Relaxed structures: CdSe0.1875Te0.8125/Zn0.0625Cd0.8125Mg0.125Te on CdTe(001)

Each layer is strained to the substrate's lattice, and an alloy is one quasirandom cell.

Bulk Zn0.0625Cd0.8125Mg0.125Te, strained in its (001) plane (13 Cd, 2 Mg, 16 Te and 1 Zn atoms), relaxed in r2SCAN+rVV10:
32
Lattice="9.232 0 0 0 9.232 0 0 0 12.8755" pbc="T T T"
Cd 4.625 0 0.822
Cd 4.626 4.618 0.809
Cd 9.227 4.616 0.796
Zn 9.219 9.225 0.817
Te 2.201 0 2.315
Te 7.029 9.195 2.346
Te 2.307 4.619 2.414
Te 6.929 4.637 2.438
Cd 2.288 2.281 3.992
Cd 6.952 2.275 3.986
Mg 6.929 6.936 4.009
Cd 2.275 6.954 4.001
Te 4.62 2.301 5.597
Te 4.625 6.931 5.586
Te 9.196 6.956 5.632
Te 0.003 2.286 5.652
Mg 0.001 0 7.239
Cd 0.003 4.627 7.234
Cd 4.617 4.619 7.239
Cd 4.618 9.23 7.234
Te 2.285 0.003 8.827
Te 6.951 0.003 8.828
Te 2.3 4.617 8.88
Te 6.936 4.617 8.88
Cd 2.28 2.286 10.493
Cd 6.957 2.288 10.489
Cd 2.284 6.95 10.486
Cd 6.957 6.949 10.485
Te 4.62 2.306 12.073
Te 4.621 6.929 12.067
Te 9.231 2.196 12.176
Te 0.003 7.031 12.166

A superlattice of the two layers (43 Cd, 3 Mg, 5 Se, 43 Te and 2 Zn atoms), relaxed in r2SCAN:
96
Lattice="9.232 0 0 0 9.232 0 0 0 38.3344" pbc="T T T"
Cd 4.627 4.594 0.742
Cd 9.219 4.624 0.756
Cd 0.098 9.227 0.839
Cd 4.52 0.017 0.867
Se 2.293 0.024 2.376
Te 6.94 0.025 2.371
Te 2.303 4.594 2.363
Te 6.928 4.59 2.409
Cd 2.303 7.012 3.847
Cd 2.219 2.224 3.938
Cd 6.93 6.947 3.974
Cd 7.028 2.281 4.066
Se 0.047 2.267 5.536
Te 4.583 2.269 5.518
Te 0.042 6.954 5.541
Te 4.577 6.962 5.53
Cd 0.021 4.517 7.012
Cd 0.092 0.086 7.123
Cd 4.607 4.609 7.087
Cd 4.52 0.007 7.204
Se 2.289 0.013 8.685
Te 6.94 0.014 8.68
Te 2.294 4.603 8.688
Te 6.947 4.602 8.68
Cd 2.318 2.215 10.213
Cd 2.311 7.017 10.194
Cd 6.916 2.298 10.332
Cd 6.925 6.934 10.308
Te 0.041 2.274 11.882
Te 4.577 2.285 11.912
Te 4.579 6.944 11.913
Te 0.041 6.957 11.88
Cd 0.036 4.617 13.449
Cd 4.585 4.605 13.535
Cd 4.516 0.009 13.59
Cd 0.098 9.23 13.555
Se 2.287 0.024 15.1
Te 6.942 0.018 15.075
Te 6.966 4.585 15.1
Te 2.268 4.59 15.164
Cd 2.267 7.041 16.606
Cd 2.181 2.184 16.704
Cd 6.963 6.933 16.67
Cd 7.058 2.279 16.761
Te 4.605 2.294 18.192
Te 4.598 6.944 18.207
Se 0.016 2.172 18.319
Te 0.017 7.051 18.318
Zn 9.216 0.105 19.745
Cd 0.016 4.52 19.7
Cd 4.627 0.014 19.836
Cd 4.602 4.61 19.796
Te 2.18 0.033 21.286
Te 7.052 0.002 21.316
Te 2.28 4.605 21.386
Te 6.952 4.632 21.366
Mg 6.963 6.943 22.93
Cd 2.255 6.965 22.947
Cd 2.279 2.285 22.993
Cd 6.95 2.301 22.969
Te 4.639 6.935 24.504
Te 4.619 2.309 24.58
Te 9.225 2.287 24.649
Te 9.191 6.96 24.601
Cd 4.613 4.645 26.199
Cd 9.23 4.637 26.218
Mg 0 9.224 26.216
Cd 4.619 9.215 26.193
Te 2.286 9.23 27.801
Te 6.949 9.23 27.8
Te 2.302 4.623 27.855
Te 6.925 4.622 27.856
Cd 2.277 2.287 29.471
Cd 6.951 2.285 29.464
Cd 2.279 6.948 29.474
Cd 6.95 6.949 29.467
Te 4.619 2.307 31.059
Te 4.619 6.923 31.057
Te 9.224 2.199 31.161
Te 9.226 7.017 31.153
Cd 4.64 4.616 32.684
Cd 9.208 4.611 32.685
Cd 4.619 9.229 32.683
Zn 9.216 9.215 32.667
Te 2.195 9.22 34.176
Te 7.027 9.189 34.206
Te 2.311 4.619 34.279
Te 6.921 4.642 34.354
Cd 2.286 2.273 35.845
Cd 6.944 2.246 35.873
Cd 2.301 6.949 35.877
Mg 6.928 6.967 35.905
Te 0.013 2.284 37.514
Te 4.601 2.262 37.473
Te 4.627 6.963 37.503
Te 9.216 6.951 37.496
